Relaxed structures from a DFT study of interstitial H in amorphous Ga-Zn oxide (Ga:Zn = 2:1)

They can include metastable forms and reference structures, such as a clean host or a free molecule. Learned potentials proposed many of the starting structures, and made any amorphous part.

A periodic cell (Ga48HO96Zn24, charge +1), relaxed in HSE06:
169
Lattice="12.7739 0 0 0 12.7739 0 0 0 12.7739" pbc="T T T"
Ga 8.983 1.668 0.102
Ga 0.847 4.604 0.115
O 7.065 4.9 0.328
O 2.737 11.467 0.373
Ga 4.569 11.724 0.382
Ga 9.07 11.496 0.523
Ga 3.58 5.578 0.564
Ga 4.291 8.54 0.791
Zn 3.418 2.918 0.959
O 10.782 7.871 0.997
O 0.028 9.969 1.121
O 9.836 0.259 1.233
O 12.679 0.869 1.204
Ga 1.888 10.046 1.183
Zn 1.67 0.117 1.301
Ga 11.506 6.21 1.288
Ga 7.17 8.969 1.271
O 7.716 10.685 1.406
O 3.148 1.205 1.504
O 7.889 2.415 1.476
O 2.192 4.583 1.453
Ga 6.524 3.752 1.737
Zn 8.369 5.835 1.702
O 12.605 3.94 1.792
O 10.12 5.106 1.903
O 5.263 12.231 1.971
O 8.252 7.726 2.089
O 5.629 8.441 2.139
O 3.035 8.908 2.188
Ga 11.27 0.673 2.323
O 5.021 2.992 2.375
O 4.256 5.918 2.364
Ga 9.855 8.41 2.545
O 10.371 10.132 2.522
O 12.704 6.522 2.617
O 1.34 11.388 2.707
Ga 11.096 3.831 2.848
Ga 12.252 10.592 2.838
Zn 4.459 1.085 2.926
O 7.033 5.115 2.948
Ga 8.538 1.732 3.106
O 10.379 2.148 3.052
Ga 1.049 4.658 3.085
Zn 3.051 7.185 3.263
Ga 6.498 11.907 3.27
Zn 6.065 6.892 3.427
O 8.175 12.722 3.462
Zn 4.08 4.329 3.565
O 11.493 12.157 3.566
Zn 4.639 9.48 3.716
Zn 9.596 11.43 3.831
O 2.298 3.456 3.865
O 10.311 7.415 4.056
Ga 12.191 7.402 4.132
O 12.723 9.237 4.083
O 6.298 10.343 4.118
O 1.829 6.051 4.164
O 12.071 4.278 4.348
Ga 2.128 11.866 4.279
O 5.549 0.353 4.461
O 7.736 2.53 4.499
O 4.476 7.615 4.631
O 2.819 0.742 4.673
Zn 7.199 4.348 4.753
O 3.409 10.634 4.769
O 7.358 7.568 4.853
O 5.233 4.43 5.175
Ga 2.005 2.365 5.262
Ga 8.97 6.905 5.333
Zn 7.44 9.458 5.311
O 9.146 10.397 5.372
Zn 7.084 1.02 5.503
O 0.791 11.614 5.56
O 8.757 5.104 5.683
O 0.289 1.841 5.788
Ga 0.282 9.825 5.812
Ga 1.288 5.941 5.887
O 12.632 7.125 5.898
Zn 4.297 0.401 6.049
Ga 12.035 3.52 6.052
Ga 4.326 7.223 6.388
Ga 12.723 0.187 6.495
O 10.33 2.682 6.462
Ga 4.927 3.295 6.541
O 0.996 4.278 6.497
Ga 3.316 10.313 6.564
O 8.265 0.101 6.713
O 3.205 2.655 6.68
O 10.94 12.584 6.672
O 1.762 9.334 6.769
Ga 10.213 10.873 6.758
O 5.707 1.601 6.91
O 9.502 7.759 6.886
O 11.623 9.742 6.867
O 2.637 6.646 6.96
Ga 9.668 1.141 7.237
Ga 9.426 4.252 7.196
O 4.263 8.918 7.26
O 11.254 4.787 7.421
Zn 11.407 7.788 7.411
O 6.949 9.673 7.412
O 3.425 11.949 7.38
O 5.65 6.845 7.699
Zn 2.169 3.644 8.023
O 5.902 3.906 7.958
Ga 8.525 8.793 8.016
Zn 7.545 11.608 8.005
Ga 1.901 8.014 8.069
O 8.408 2.595 8.258
O 0.494 12.702 8.265
Ga 5.74 8.617 8.386
O 9.256 10.474 8.352
O 8.418 5.297 8.482
Ga 6.567 5.473 8.535
Ga 6.558 2.049 8.573
O 0.17 8.169 8.694
O 0.56 2.921 8.817
Ga 2.22 12.154 8.819
Ga 12.155 4.276 8.966
O 10.282 0.941 9.082
O 6.883 0.227 9.197
O 10.587 7.287 9.419
O 7.738 7.845 9.377
Ga 11.847 0.03 9.543
O 3.095 4.51 9.505
O 2.035 10.489 9.584
O 2.677 7.553 9.66
Ga 9.491 2.455 9.788
O 0.338 5.663 9.8
Ga 9.017 6.507 9.779
Zn 0.182 9.922 9.812
O 2.702 0.794 9.864
O 11.464 11.078 9.86
O 10.737 3.76 10.007
O 5.133 9.153 10.006
O 5.571 2.379 10.117
Ga 12.221 7.228 10.2
Zn 1.265 2.004 10.338
Ga 2.187 5.875 10.277
O 6.322 5.283 10.44
Zn 9.662 10.612 10.377
Zn 4.416 0.956 10.51
Zn 4.614 3.98 10.573
Zn 3.217 9.251 10.55
O 7.599 10.705 10.671
Ga 7.012 12.458 10.937
O 12.573 0.803 11
O 8.327 2.67 11.237
O 12.461 8.62 11.344
Ga 6.385 9.492 11.288
Ga 7.641 4.352 11.423
O 9.037 5.566 11.361
O 5.33 12.565 11.692
Zn 10.618 4.424 11.848
O 0.861 2.997 12.016
O 8.392 0.083 12.058
O 2.037 5.906 12.095
Zn 6.232 6.525 12.075
H 2.074 8.02 12.336
O 7.159 8.203 12.321
O 10.108 10.355 12.286
O 12.05 5.588 12.429
O 2.506 8.887 12.409
Ga 12.264 1.835 12.479
O 4.311 4.079 12.493
O 10.595 2.596 12.645
O 4.478 7.019 12.576
O 5.123 9.977 12.666
Ga 11.507 9.256 12.767

A periodic cell (Ga48HO96Zn24, charge +1), relaxed in r2SCAN:
169
Lattice="12.7739 0 0 0 12.7739 0 0 0 12.7739" pbc="T T T"
Ga 8.977 1.667 0.105
Ga 0.862 4.558 0.096
O 7.083 4.928 0.332
Ga 4.673 11.709 0.344
Ga 3.581 5.569 0.537
O 2.833 11.685 0.522
Ga 9.09 11.492 0.576
Ga 4.212 8.542 0.72
Zn 3.469 2.887 0.959
O 10.863 7.911 1.046
O 0.068 10.076 1.084
Ga 1.954 10.101 1.091
O 12.676 0.877 1.24
Ga 7.082 9.03 1.235
O 9.836 0.278 1.256
Ga 11.545 6.229 1.282
Zn 1.693 0.19 1.451
O 7.884 2.435 1.475
O 2.184 4.559 1.483
O 7.707 10.738 1.509
Ga 6.539 3.79 1.742
Zn 8.365 5.914 1.697
O 12.567 3.933 1.755
O 5.371 12.463 1.85
O 10.115 5.154 1.878
O 2.848 1.547 2.085
O 8.23 7.803 2.058
O 5.575 8.398 2.089
O 4.244 5.938 2.329
O 3.021 8.958 2.274
Ga 11.262 0.695 2.361
O 5.029 3.036 2.398
Ga 9.832 8.48 2.52
O 10.377 10.201 2.478
O 12.748 6.486 2.665
Ga 11.053 3.847 2.82
Ga 12.289 10.64 2.823
O 1.337 11.444 2.764
Zn 4.559 1.139 2.978
Ga 0.984 4.701 3.043
O 7.038 5.16 2.952
Ga 8.511 1.757 3.116
O 10.351 2.17 3.081
H 2.355 2.502 3.091
Ga 6.549 11.869 3.141
Zn 3.011 7.212 3.226
Zn 6.039 6.931 3.397
O 8.179 12.744 3.505
Zn 4.081 4.427 3.558
O 11.495 12.182 3.611
Zn 4.551 9.49 3.659
O 2.2 3.26 3.805
Zn 9.609 11.451 3.848
O 10.27 7.44 4.028
O 6.251 10.321 4.014
Ga 12.132 7.42 4.131
O 12.687 9.237 4.059
O 2.011 5.856 4.166
O 12.057 4.277 4.319
Ga 2.114 11.908 4.345
O 5.534 0.285 4.44
O 7.639 2.545 4.481
O 4.447 7.609 4.619
Zn 7.168 4.381 4.755
O 7.318 7.57 4.849
O 3.429 10.69 4.793
O 2.752 0.764 4.884
O 5.183 4.471 5.175
Ga 8.939 6.915 5.319
Zn 7.374 9.471 5.262
O 9.111 10.36 5.336
Zn 7.068 0.97 5.46
Ga 1.931 2.398 5.453
O 0.764 11.584 5.597
O 8.746 5.103 5.666
O 0.197 1.808 5.811
Ga 0.256 9.799 5.801
Ga 1.307 5.894 5.854
O 12.641 7.064 5.862
Ga 11.978 3.49 6.02
Zn 4.316 0.34 6.061
O 10.268 2.662 6.399
O 1.032 4.173 6.382
Ga 4.323 7.167 6.368
Ga 12.677 0.147 6.514
Ga 4.941 3.293 6.531
Ga 3.296 10.292 6.568
O 8.234 0.075 6.691
O 1.751 9.277 6.707
Ga 10.181 10.822 6.739
O 10.894 12.542 6.672
O 3.216 2.719 6.756
O 5.697 1.584 6.885
O 9.494 7.733 6.883
O 11.596 9.687 6.859
O 2.629 6.581 6.966
Ga 9.635 1.121 7.222
Ga 9.399 4.23 7.185
O 4.194 8.862 7.274
O 11.265 4.739 7.4
Zn 11.406 7.739 7.435
O 6.897 9.654 7.393
O 3.447 11.908 7.423
O 5.651 6.837 7.701
O 5.972 3.9 7.909
Ga 8.478 8.767 7.989
Zn 7.527 11.581 7.995
Zn 2.194 3.707 8.075
Ga 1.936 8.009 8.06
O 8.425 2.593 8.243
O 9.226 10.443 8.327
O 0.471 12.682 8.281
Ga 5.67 8.619 8.391
Ga 6.571 2.048 8.541
O 8.435 5.289 8.487
Ga 6.579 5.475 8.543
O 0.19 8.132 8.682
O 0.588 2.93 8.806
Ga 2.204 12.108 8.826
Ga 12.158 4.269 8.973
O 10.268 0.927 9.07
O 6.916 0.237 9.17
O 10.644 7.2 9.386
O 7.758 7.836 9.4
O 3.17 4.543 9.497
O 2.008 10.425 9.54
Ga 11.816 12.768 9.547
O 2.716 7.551 9.651
Ga 9.498 2.447 9.789
O 0.379 5.637 9.795
Ga 9.043 6.502 9.781
Zn 0.155 9.893 9.768
O 11.427 11.037 9.845
O 2.673 0.755 9.877
O 10.755 3.744 10.027
O 5.107 9.166 10.024
O 5.571 2.373 10.081
Ga 12.262 7.2 10.226
Zn 1.24 1.97 10.323
Ga 2.232 5.891 10.279
Zn 4.413 0.946 10.429
O 6.329 5.271 10.444
Zn 9.636 10.59 10.38
Zn 4.639 3.97 10.593
Zn 3.138 9.208 10.649
O 7.622 10.708 10.617
Ga 7.038 12.464 10.912
O 12.537 0.782 11.001
O 8.321 2.658 11.236
Ga 6.428 9.469 11.241
O 12.441 8.638 11.321
Ga 7.66 4.357 11.429
O 9.063 5.567 11.372
O 5.333 12.555 11.613
Zn 10.632 4.428 11.87
O 0.883 2.932 12.029
O 8.389 0.068 12.08
O 2.084 5.772 12.077
Zn 6.272 6.556 12.077
O 7.236 8.21 12.293
O 10.089 10.346 12.304
O 12.079 5.603 12.412
Ga 12.251 1.806 12.493
O 4.344 4.013 12.518
O 4.501 6.988 12.526
O 2.695 9.074 12.491
O 10.593 2.605 12.668
Ga 11.547 9.298 12.769
O 5.338 9.993 12.761

A periodic cell (Ga48HO96Zn24, charge +1), relaxed in HSE06:
169
Lattice="12.7739 0 0 0 12.7739 0 0 0 12.7739" pbc="T T T"
Ga 11.556 9.296 0.006
Ga 8.98 1.664 0.098
Ga 0.86 4.546 0.107
O 7.088 4.918 0.32
Ga 4.677 11.703 0.351
Ga 3.575 5.563 0.531
O 2.842 11.677 0.539
Ga 9.084 11.492 0.554
Ga 4.221 8.539 0.722
Zn 3.454 2.897 0.967
O 10.879 7.901 1.044
O 0.083 10.066 1.094
Ga 1.965 10.093 1.093
O 9.828 0.271 1.249
O 12.672 0.859 1.227
Ga 7.096 9.014 1.227
Ga 11.549 6.218 1.293
Zn 1.695 0.185 1.467
O 7.89 2.427 1.467
O 2.182 4.556 1.485
O 7.726 10.712 1.481
Ga 6.553 3.782 1.727
Zn 8.374 5.898 1.698
O 12.577 3.919 1.775
O 10.126 5.146 1.899
O 5.38 12.451 1.854
O 8.248 7.79 2.039
O 2.849 1.545 2.094
O 5.589 8.393 2.08
Ga 11.26 0.682 2.345
O 4.236 5.931 2.322
O 3.034 8.956 2.273
O 5.042 3.031 2.373
Ga 9.843 8.463 2.512
O 10.398 10.174 2.494
O 12.741 6.477 2.675
Ga 11.063 3.836 2.83
Ga 12.297 10.63 2.83
O 1.339 11.445 2.779
O 7.037 5.15 2.938
Zn 4.573 1.143 2.954
Ga 0.988 4.696 3.048
Ga 8.521 1.737 3.1
O 10.356 2.159 3.063
H 2.358 2.503 3.105
Zn 3.022 7.2 3.229
Ga 6.529 11.883 3.173
Zn 6.05 6.94 3.395
Zn 4.11 4.417 3.545
O 8.174 12.732 3.488
O 11.492 12.173 3.592
Zn 4.54 9.49 3.665
O 2.204 3.255 3.811
Zn 9.607 11.435 3.83
O 10.278 7.44 4.027
O 6.239 10.323 4.013
Ga 12.137 7.422 4.132
O 12.702 9.232 4.068
O 1.995 5.859 4.167
O 12.058 4.263 4.328
O 5.53 0.297 4.444
Ga 2.107 11.909 4.36
O 7.666 2.533 4.463
O 4.448 7.605 4.625
Zn 7.189 4.365 4.737
O 7.334 7.578 4.833
O 3.418 10.693 4.811
O 2.735 0.762 4.909
O 5.207 4.435 5.159
Ga 8.945 6.918 5.312
Zn 7.373 9.477 5.256
O 9.099 10.384 5.344
Zn 7.067 0.989 5.463
Ga 1.929 2.404 5.46
O 0.751 11.589 5.601
O 8.752 5.11 5.664
O 0.199 1.815 5.833
Ga 0.259 9.804 5.804
Ga 1.302 5.895 5.851
O 12.64 7.062 5.86
Ga 11.98 3.491 6.028
Zn 4.306 0.353 6.071
O 10.267 2.67 6.417
O 1.033 4.18 6.386
Ga 4.311 7.193 6.376
Ga 12.673 0.151 6.521
Ga 4.945 3.297 6.534
Ga 3.292 10.301 6.583
O 8.23 0.094 6.7
O 1.746 9.296 6.73
Ga 10.176 10.831 6.738
O 10.893 12.547 6.683
O 3.219 2.738 6.75
O 11.584 9.692 6.834
O 5.695 1.591 6.887
O 9.484 7.742 6.873
O 2.618 6.604 6.956
Ga 9.634 1.128 7.229
Ga 9.406 4.242 7.18
O 4.202 8.877 7.273
O 11.27 4.735 7.404
Zn 11.396 7.754 7.418
O 6.897 9.653 7.395
O 3.44 11.912 7.436
O 5.641 6.841 7.699
O 5.966 3.906 7.91
Ga 8.476 8.771 7.983
Zn 7.531 11.587 7.993
Zn 2.201 3.718 8.078
Ga 1.912 8.008 8.06
O 8.415 2.591 8.254
O 9.223 10.442 8.323
O 0.469 12.693 8.284
Ga 5.676 8.618 8.391
Ga 6.569 2.046 8.543
O 8.431 5.29 8.475
Ga 6.577 5.479 8.535
O 0.173 8.152 8.673
O 0.601 2.956 8.826
Ga 2.198 12.119 8.835
Ga 12.16 4.278 8.978
O 10.269 0.94 9.069
O 6.895 0.229 9.176
O 10.627 7.216 9.379
O 7.753 7.827 9.379
Ga 11.811 0.003 9.543
O 3.164 4.573 9.499
O 2.001 10.45 9.564
O 2.683 7.56 9.651
Ga 9.495 2.455 9.786
O 0.361 5.659 9.8
Ga 9.036 6.501 9.769
Zn 0.155 9.909 9.788
O 11.422 11.051 9.837
O 2.678 0.756 9.884
O 10.752 3.746 10.016
O 5.113 9.16 10.021
O 5.554 2.372 10.067
Ga 12.246 7.225 10.201
Zn 1.239 1.967 10.33
Ga 2.213 5.901 10.289
Zn 4.423 0.929 10.43
O 6.336 5.268 10.434
Zn 9.643 10.582 10.385
Zn 4.635 3.974 10.583
Zn 3.136 9.211 10.648
O 7.622 10.704 10.633
Ga 7.038 12.457 10.913
O 12.534 0.786 10.994
O 8.326 2.666 11.233
Ga 6.419 9.473 11.247
O 12.428 8.638 11.319
Ga 7.663 4.36 11.419
O 9.063 5.563 11.353
O 5.341 12.553 11.627
Zn 10.634 4.422 11.859
O 0.886 2.921 12.046
O 8.393 0.071 12.068
O 2.073 5.763 12.082
Zn 6.259 6.547 12.069
O 7.219 8.203 12.284
O 10.11 10.35 12.308
O 12.078 5.574 12.439
Ga 12.254 1.795 12.49
O 4.327 4.012 12.508
O 4.494 6.983 12.535
O 2.705 9.073 12.497
O 10.596 2.59 12.649
O 5.332 9.993 12.758

A periodic cell (Ga48HO96Zn24, charge +1), relaxed in r2SCAN:
169
Lattice="12.7739 0 0 0 12.7739 0 0 0 12.7739" pbc="T T T"
Ga 8.932 1.628 0.123
O 7.126 4.899 0.357
O 2.842 11.504 0.389
Ga 4.689 11.642 0.422
O 4.716 3.769 0.476
Ga 9.143 11.423 0.531
H 4.151 2.998 0.709
Ga 3.667 5.383 0.726
Ga 4.223 8.439 0.749
O 10.811 7.881 0.913
Ga 1.96 9.969 1.046
O 0.078 9.982 1.05
O 9.851 0.23 1.236
Ga 11.479 6.222 1.237
Ga 7.109 8.945 1.222
Zn 1.805 0.074 1.277
O 12.745 0.897 1.277
O 7.732 10.642 1.339
O 1.969 4.865 1.438
O 2.988 1.56 1.501
O 7.792 2.377 1.474
Ga 6.297 3.717 1.717
Zn 8.362 5.799 1.675
O 10.154 5.042 1.846
Zn 1.618 2.728 1.901
O 12.671 3.67 2.013
O 8.252 7.702 2.036
O 5.174 12.371 2.023
O 5.606 8.344 2.106
Ga 11.265 0.674 2.348
O 3.051 8.926 2.275
Ga 9.835 8.459 2.431
O 10.357 10.188 2.384
O 4.22 5.846 2.511
O 12.621 6.503 2.624
O 1.327 11.434 2.663
Ga 12.279 10.627 2.751
Zn 4.338 1.226 2.941
Ga 11.064 3.783 2.913
O 6.995 5.116 2.942
O 5.263 2.936 3.044
Ga 8.456 1.692 3.091
O 10.315 2.115 3.075
Ga 0.895 4.937 3.134
Zn 3.066 7.232 3.325
Zn 6.043 6.894 3.43
Ga 6.359 11.969 3.375
O 8.094 12.693 3.462
O 11.462 12.133 3.572
Zn 4.054 4.316 3.691
Zn 4.561 9.473 3.664
O 2.158 3.533 3.761
Zn 9.545 11.406 3.764
O 10.3 7.494 3.976
O 12.672 9.266 4.02
O 6.248 10.307 4.036
Ga 12.163 7.447 4.148
O 1.755 6.198 4.23
Ga 2.113 11.938 4.223
O 11.937 4.403 4.419
O 2.77 0.86 4.509
Zn 7.601 4.318 4.534
O 5.504 0.354 4.609
O 7.878 2.487 4.618
O 4.503 7.65 4.682
O 3.437 10.754 4.709
O 7.359 7.55 4.85
Ga 1.957 2.448 5.221
Ga 9.021 6.989 5.281
Zn 7.373 9.445 5.254
O 9.084 10.386 5.323
O 4.771 4.88 5.514
O 0.771 11.69 5.508
Zn 7.059 1.018 5.564
O 8.906 5.165 5.638
Ga 0.221 9.91 5.734
O 0.256 1.855 5.763
O 12.542 7.092 5.909
Ga 1.262 5.998 5.976
Zn 4.209 0.585 6.079
Ga 12.051 3.526 6.057
Ga 4.426 6.632 6.207
O 1.084 4.221 6.378
Ga 12.685 0.201 6.497
O 10.338 2.694 6.518
Ga 3.239 10.403 6.48
O 3.274 2.562 6.585
O 1.707 9.362 6.578
Ga 4.941 3.475 6.69
Ga 10.138 10.869 6.73
O 10.896 12.588 6.678
O 8.229 0.06 6.764
O 11.59 9.783 6.831
O 5.76 1.794 6.949
O 9.521 7.762 6.876
O 2.681 6.623 6.96
Ga 9.562 4.313 7.159
Ga 9.629 1.138 7.282
O 3.354 12.058 7.306
O 11.399 4.781 7.448
Zn 11.454 7.856 7.421
O 6.848 9.619 7.413
O 3.936 9.04 7.465
O 5.639 6.925 7.649
Zn 2.15 3.503 7.926
O 5.957 4.167 8.05
Ga 2.187 8.168 7.976
Ga 8.419 8.698 7.982
Zn 7.492 11.507 7.999
O 8.413 2.478 8.317
Ga 5.481 8.684 8.31
O 9.194 10.375 8.32
O 0.506 12.727 8.26
O 8.599 5.183 8.502
Ga 6.648 1.898 8.605
Ga 6.798 5.765 8.559
O 0.356 8.191 8.595
Ga 2.247 12.174 8.814
O 0.611 2.877 8.863
Ga 12.231 4.258 9.026
O 10.312 0.924 9.118
O 6.809 0.096 9.198
O 3.219 4.515 9.151
O 7.798 7.534 9.288
O 10.77 7.237 9.357
Ga 11.865 12.771 9.539
O 2.764 7.552 9.648
O 2.081 10.494 9.554
Zn 0.229 9.934 9.686
O 11.467 11.029 9.746
Ga 9.527 2.444 9.826
Zn 4.898 4.057 9.831
Ga 9.252 6.402 9.782
O 2.752 0.816 9.869
O 0.478 5.615 9.857
O 5.12 9.105 10.041
O 5.62 2.338 10.087
O 10.81 3.729 10.056
Ga 2.394 5.837 10.092
Ga 12.448 7.263 10.088
Zn 9.682 10.574 10.319
Zn 1.297 1.954 10.406
O 6.404 5.296 10.448
Zn 4.447 0.943 10.588
O 7.638 10.624 10.621
Zn 3.146 9.207 10.676
Ga 7.051 12.366 10.948
O 12.607 0.713 11.033
O 8.341 2.656 11.26
O 12.559 8.642 11.261
Ga 6.409 9.433 11.271
O 9.158 5.531 11.396
Ga 7.705 4.36 11.463
O 5.391 12.547 11.738
O 2.528 5.296 11.819
Zn 10.678 4.353 11.922
O 8.448 0.032 12.027
O 0.828 2.921 12.085
Zn 6.279 6.505 12.09
O 10.18 10.35 12.211
O 7.234 8.146 12.265
Ga 12.221 1.741 12.491
O 12.151 5.536 12.454
O 2.682 8.864 12.492
Ga 1.001 4.664 12.614
O 10.582 2.542 12.688
O 4.535 6.808 12.701
Ga 11.588 9.255 12.674
O 5.294 9.918 12.764

A periodic cell (Ga48HO96Zn24, charge +1), relaxed in HSE06:
169
Lattice="12.7739 0 0 0 12.7739 0 0 0 12.7739" pbc="T T T"
Ga 8.93 1.631 0.114
O 7.127 4.894 0.347
O 2.85 11.492 0.411
Ga 4.692 11.638 0.429
O 4.71 3.771 0.477
Ga 9.137 11.43 0.506
H 4.155 3.004 0.721
Ga 3.66 5.38 0.73
Ga 4.235 8.438 0.75
O 10.837 7.877 0.917
Ga 1.971 9.956 1.043
O 0.094 9.979 1.057
O 9.841 0.229 1.226
Ga 11.484 6.214 1.249
Ga 7.122 8.93 1.21
Zn 1.795 0.061 1.283
O 12.733 0.889 1.269
O 7.758 10.617 1.32
O 1.972 4.845 1.448
O 2.979 1.544 1.509
O 7.792 2.373 1.464
Ga 6.301 3.718 1.711
Zn 8.366 5.79 1.668
Zn 1.632 2.73 1.918
O 10.162 5.042 1.863
O 12.675 3.666 2.02
O 8.275 7.696 2.013
O 5.188 12.368 2.022
O 5.62 8.342 2.097
Ga 11.257 0.666 2.333
O 3.062 8.922 2.272
Ga 9.849 8.453 2.421
O 10.379 10.171 2.399
O 4.214 5.842 2.508
O 12.62 6.491 2.636
O 1.323 11.441 2.682
Ga 12.288 10.625 2.758
Zn 4.347 1.223 2.926
Ga 11.07 3.773 2.912
O 6.998 5.112 2.933
O 5.261 2.937 3.024
Ga 8.459 1.679 3.072
O 10.314 2.111 3.054
Ga 0.892 4.926 3.145
Zn 3.071 7.224 3.326
Zn 6.047 6.901 3.425
Ga 6.354 11.976 3.387
O 8.089 12.688 3.448
O 11.458 12.133 3.557
Zn 4.056 4.313 3.689
Zn 4.548 9.477 3.677
O 2.155 3.527 3.776
Zn 9.547 11.4 3.757
O 10.311 7.503 3.972
O 12.684 9.266 4.028
O 6.232 10.316 4.038
Ga 12.17 7.453 4.147
O 1.752 6.191 4.227
Ga 2.103 11.943 4.241
O 11.94 4.379 4.421
O 2.761 0.86 4.533
Zn 7.634 4.319 4.516
O 5.505 0.358 4.615
O 7.885 2.487 4.588
O 4.504 7.645 4.683
O 3.421 10.759 4.728
O 7.375 7.561 4.832
Ga 1.956 2.45 5.239
Zn 7.37 9.454 5.244
Ga 9.03 7.004 5.267
O 9.074 10.408 5.332
O 4.763 4.878 5.516
O 0.757 11.695 5.518
Zn 7.058 1.042 5.559
O 8.927 5.181 5.619
Ga 0.223 9.914 5.737
O 0.259 1.857 5.788
O 12.547 7.088 5.901
Ga 1.264 5.996 5.969
Zn 4.203 0.591 6.082
Ga 12.058 3.522 6.062
Ga 4.426 6.626 6.203
O 1.088 4.224 6.377
Ga 12.677 0.203 6.511
O 10.332 2.708 6.54
Ga 3.228 10.412 6.497
O 3.275 2.576 6.595
O 1.7 9.375 6.595
Ga 4.938 3.481 6.695
Ga 10.137 10.873 6.734
O 10.889 12.593 6.691
O 8.219 0.082 6.773
O 11.581 9.783 6.813
O 5.76 1.806 6.95
O 2.68 6.632 6.948
O 9.516 7.768 6.866
Ga 9.588 4.348 7.139
Ga 9.622 1.147 7.295
O 3.348 12.063 7.319
O 11.418 4.784 7.444
Zn 11.455 7.862 7.411
O 6.847 9.613 7.413
O 3.925 9.052 7.477
O 5.641 6.935 7.636
Zn 2.153 3.524 7.935
O 5.939 4.199 8.04
Ga 2.183 8.165 7.974
Ga 8.416 8.697 7.972
Zn 7.493 11.504 7.986
O 8.393 2.45 8.34
Ga 5.475 8.686 8.301
O 9.189 10.37 8.318
O 0.503 12.734 8.268
O 8.601 5.178 8.477
Ga 6.801 5.774 8.549
Ga 6.644 1.854 8.605
O 0.353 8.2 8.593
Ga 2.243 12.181 8.826
O 0.617 2.896 8.873
Ga 12.232 4.266 9.03
O 10.319 0.939 9.12
O 6.785 0.063 9.202
O 3.211 4.522 9.18
O 10.767 7.229 9.347
O 7.805 7.518 9.263
Ga 11.861 0.003 9.542
O 2.748 7.549 9.646
O 2.075 10.51 9.571
Zn 0.228 9.94 9.697
O 11.464 11.039 9.742
Ga 9.522 2.451 9.823
Zn 4.911 4.059 9.812
Ga 9.254 6.39 9.763
O 2.746 0.807 9.892
O 0.467 5.628 9.861
O 10.801 3.738 10.038
O 5.13 9.096 10.035
O 5.608 2.327 10.061
Ga 2.38 5.841 10.11
Ga 12.441 7.274 10.075
Zn 9.688 10.567 10.323
Zn 1.29 1.952 10.408
O 6.417 5.295 10.437
Zn 4.445 0.945 10.605
O 7.641 10.617 10.644
Zn 3.148 9.205 10.669
O 12.599 0.717 11.032
Ga 7.042 12.352 10.952
O 8.346 2.666 11.26
O 12.544 8.641 11.258
Ga 6.404 9.431 11.273
O 9.161 5.528 11.377
Ga 7.71 4.365 11.456
O 5.391 12.543 11.747
O 2.504 5.319 11.84
Zn 10.683 4.349 11.907
O 8.439 0.037 12.018
O 0.826 2.918 12.093
Zn 6.264 6.493 12.081
O 10.198 10.356 12.216
O 7.216 8.135 12.256
Ga 12.222 1.739 12.492
O 12.149 5.515 12.476
O 2.697 8.864 12.493
Ga 0.996 4.652 12.634
O 10.581 2.533 12.669
O 4.53 6.802 12.712
Ga 11.6 9.258 12.684
O 5.295 9.919 12.761
